Relaxed structures from a DFT study of W(CO)6 adsorbed on a free sheet of graphene

They can include metastable forms and reference structures, such as a clean host or a free molecule. Learned potentials proposed many of the starting structures, and made any amorphous part.

A slab (C56O6W), relaxed in r2SCAN+rVV10 with the first atom held:
63
Lattice="12.2736 0 0 -6.1368 10.6293 0 0 0 21" pbc="T T F"
C 0 0 5.001
C 2.455 0 5.005
C 4.91 0 5.001
C 7.364 0 5
C 9.819 0 5
C 0 1.417 5.001
C 2.455 1.417 5.004
C 4.91 1.417 4.998
C 7.364 1.417 4.996
C 9.819 1.417 5
C -1.227 2.126 5.001
C 1.227 2.126 5.003
C 3.682 2.126 5
C 6.137 2.126 4.991
C 8.591 2.126 4.998
C -1.227 3.543 4.997
C 1.227 3.543 5
C 3.682 3.543 4.999
C 6.137 3.543 4.99
C 8.591 3.543 4.996
C -2.455 4.252 4.995
C 0 4.252 4.994
C 2.455 4.252 5
C 4.91 4.252 4.996
C 7.364 4.252 4.993
C -2.454 5.669 4.993
C 0 5.669 4.989
C 2.455 5.669 4.999
C 4.91 5.669 5
C 7.364 5.669 4.998
C -3.682 6.378 4.998
C -1.227 6.378 4.989
C 1.227 6.378 4.995
C 3.682 6.378 5.001
C 6.137 6.378 5.001
C -3.682 7.795 5.002
C -1.227 7.795 4.996
C 1.227 7.795 4.999
C 3.682 7.795 5.002
C 6.137 7.795 5.003
C -4.909 8.504 5.004
C -2.455 8.504 5.001
C 0 8.504 4.999
C 2.455 8.504 5.002
C 4.91 8.504 5.002
C -4.91 9.921 5.004
C -2.455 9.921 5.003
C 0 9.921 5.001
C 2.455 9.921 5.002
C 4.91 9.921 4.999
O 11.141 0.504 7.989
O 7.124 2.849 7.979
O -1.11 5.153 7.97
C 10.655 1.358 8.573
C 8.105 2.846 8.566
C -1.605 4.31 8.561
W 9.809 2.842 9.705
C 8.97 1.407 10.899
C -0.799 2.842 10.896
C 8.982 4.293 10.889
O 8.503 0.609 11.57
O 0.127 2.843 11.565
O 8.522 5.1 11.554

A slab (C56O6W), relaxed in r2SCAN+rVV10 with the first atom held:
63
Lattice="12.2736 0 0 -6.1368 10.6293 0 0 0 21" pbc="T T F"
C 0 0 5.001
C 2.454 0.001 5.004
C 4.909 0.001 5.009
C 7.364 0.001 5.009
C 9.819 0.001 5.004
C 0 1.418 4.998
C 2.455 1.418 4.998
C 4.909 1.418 5.005
C 7.364 1.418 5.005
C 9.819 1.418 4.998
C -1.228 2.126 4.994
C 1.228 2.126 4.994
C 3.682 2.127 5
C 6.137 2.126 5.005
C 8.591 2.127 5
C -1.228 3.543 4.995
C 1.228 3.543 4.995
C 3.682 3.543 5
C 6.137 3.543 5.005
C 8.592 3.543 5
C -2.455 4.252 4.999
C 0 4.252 4.999
C 2.455 4.252 4.999
C 4.909 4.252 5.004
C 7.364 4.252 5.004
C -2.455 5.669 5.005
C 0 5.669 5.006
C 2.455 5.669 5.005
C 4.91 5.669 5.006
C 7.364 5.669 5.006
C -3.682 6.378 5.007
C -1.228 6.378 5.008
C 1.227 6.378 5.008
C 3.682 6.378 5.007
C 6.137 6.378 5.006
C -3.682 7.795 5.008
C -1.227 7.795 5.011
C 1.228 7.795 5.011
C 3.682 7.795 5.008
C 6.137 7.795 5.005
C -4.91 8.504 5.005
C -2.455 8.504 5.01
C 0 8.504 5.012
C 2.455 8.504 5.01
C 4.91 8.504 5.005
C -4.909 9.921 5.002
C -2.455 9.921 5.009
C 0 9.921 5.011
C 2.455 9.921 5.009
C 4.91 9.921 5.002
O 2.328 2.766 7.99
O 9.953 2.758 7.991
O 6.144 9.366 7.998
C 1.48 2.276 8.58
C 10.802 2.271 8.581
C 6.144 10.346 8.586
W 0.006 1.424 9.721
C 1.451 0.594 10.91
C 10.838 0.592 10.914
C 0.005 3.093 10.906
O 2.255 0.132 11.578
O 10.037 0.13 11.584
O 0.005 4.021 11.572

A slab (C56O6W), relaxed in r2SCAN+rVV10 with the first atom held:
63
Lattice="12.2736 0 0 -6.1368 10.6293 0 0 0 21" pbc="T T F"
C 0 0 5.001
C 2.455 0 4.997
C 4.91 0 4.986
C 7.364 0.001 4.985
C 9.819 0 4.991
C 0 1.417 4.997
C 2.455 1.417 4.994
C 4.91 1.418 4.982
C 7.364 1.418 4.98
C 9.819 1.417 4.991
C -1.227 2.126 4.993
C 1.227 2.126 4.995
C 3.682 2.126 4.986
C 6.137 2.126 4.975
C 8.592 2.126 4.984
C -1.227 3.543 4.985
C 1.228 3.543 4.987
C 3.682 3.543 4.983
C 6.137 3.543 4.973
C 8.592 3.543 4.98
C -2.454 4.252 4.981
C 0 4.252 4.979
C 2.455 4.252 4.984
C 4.91 4.252 4.979
C 7.364 4.252 4.976
C -2.454 5.67 4.978
C 0 5.669 4.972
C 2.455 5.669 4.981
C 4.91 5.669 4.983
C 7.364 5.669 4.983
C -3.682 6.378 4.984
C -1.227 6.378 4.973
C 1.227 6.378 4.977
C 3.682 6.378 4.984
C 6.137 6.378 4.987
C -3.682 7.795 4.99
C -1.227 7.795 4.98
C 1.228 7.795 4.981
C 3.682 7.795 4.988
C 6.137 7.795 4.993
C -4.909 8.504 4.995
C -2.454 8.504 4.987
C 0 8.504 4.981
C 2.455 8.504 4.986
C 4.91 8.504 4.992
C -4.909 9.921 5
C -2.454 9.921 4.991
C 0 9.921 4.984
C 2.455 9.921 4.988
C 4.91 9.921 4.994
O 11.126 0.496 7.981
O 7.165 2.919 7.968
O -1.026 5.148 7.963
C 10.658 1.36 8.565
C 8.144 2.901 8.557
C -1.536 4.312 8.552
W 9.847 2.864 9.697
C 8.972 1.455 10.896
C -0.761 2.814 10.886
C 9.06 4.341 10.877
O 8.625 5.165 11.538
O 8.484 0.672 11.571
O 0.166 2.78 11.553
